Relaxed structures: In0.9375Ga0.0625As/AlAs0.25Sb0.75 on In0.875Al0.125As(001)

Each layer is strained to the substrate's lattice, and an alloy is one quasirandom cell.

A superlattice of the two layers (Al24As30GaIn23Sb18), relaxed in r2SCAN:
96
Lattice="8.5334 0 0 0 8.5334 0 0 0 36.3759" pbc="T T T"
In 0.008 0.069 0.702
In 0.039 4.192 0.652
In 4.23 4.269 0.747
In 4.264 8.532 0.801
As 6.426 4.253 2.202
As 2.108 0.024 2.293
As 6.43 0.016 2.268
As 2.107 4.24 2.284
In 6.404 2.152 3.796
In 2.108 6.398 3.786
In 6.429 6.384 3.756
In 2.13 2.133 3.865
As 4.277 6.395 5.278
As 8.525 6.395 5.33
As 4.296 2.137 5.365
As 8.504 2.138 5.376
In 4.293 4.3 6.867
In 8.509 4.288 6.888
In 4.295 8.5 6.861
In 8.506 8.511 6.882
As 2.14 4.269 8.367
As 2.139 8.531 8.366
As 6.396 4.367 8.458
As 6.395 8.432 8.458
In 2.136 2.136 9.894
In 6.399 2.134 9.888
In 2.134 6.397 9.894
Ga 6.399 6.398 9.884
As 4.373 6.394 11.317
As 8.427 6.394 11.318
As 4.272 2.14 11.417
As 8.528 2.139 11.419
In 4.307 4.294 12.914
In 8.492 4.297 12.921
In 4.292 8.506 12.89
In 8.507 8.504 12.897
As 2.137 4.298 14.402
As 2.137 8.502 14.393
As 6.395 4.28 14.517
As 6.395 8.523 14.458
In 2.134 2.131 15.895
In 6.397 2.105 16.004
In 2.148 6.402 15.969
In 6.385 6.433 16.04
As 0.04 2.111 17.505
As 4.224 2.11 17.516
As 0.031 6.426 17.531
As 4.235 6.423 17.587
Al 4.247 4.24 18.816
Al 0.018 4.266 18.768
Al 0.102 0.004 18.862
Al 4.155 0.028 18.905
As 2.106 0.024 20.344
Sb 6.417 0.019 20.328
Sb 6.422 4.244 20.328
Sb 2.11 4.257 20.361
Al 2.032 2.034 21.833
Al 2.121 6.516 21.773
Al 6.515 2.127 21.915
Al 6.404 6.402 21.852
As 0.025 2.112 23.328
Sb 4.254 2.117 23.314
Sb 0.017 6.412 23.386
Sb 4.243 6.416 23.375
Al 0 0.129 24.823
Al 0.016 4.13 24.802
Al 4.269 0.033 24.915
Al 4.252 4.233 24.89
Sb 2.111 0.063 26.424
Sb 6.424 0.064 26.427
Sb 2.111 4.198 26.424
Sb 6.422 4.203 26.423
Al 2.116 6.398 27.875
Al 6.417 6.412 27.899
Al 2.131 2.13 28.08
Al 6.399 2.117 28.098
As 0.015 2.111 29.434
As 4.248 2.111 29.434
Sb 4.251 6.416 29.444
Sb 0.015 6.417 29.45
Al 0.005 4.149 30.834
Al 0.093 0.114 30.917
Al 4.166 0.128 30.935
Al 4.26 4.136 30.856
As 2.114 0.081 32.375
Sb 6.41 0.064 32.39
Sb 2.119 4.222 32.404
Sb 6.414 4.199 32.4
Al 2.132 6.532 33.757
Al 2.034 2.037 33.931
Al 6.393 6.405 33.864
Al 6.516 2.123 34.042
As 0.038 2.106 35.404
Sb 4.246 2.109 35.405
Sb 0.029 6.423 35.353
Sb 4.231 6.428 35.368
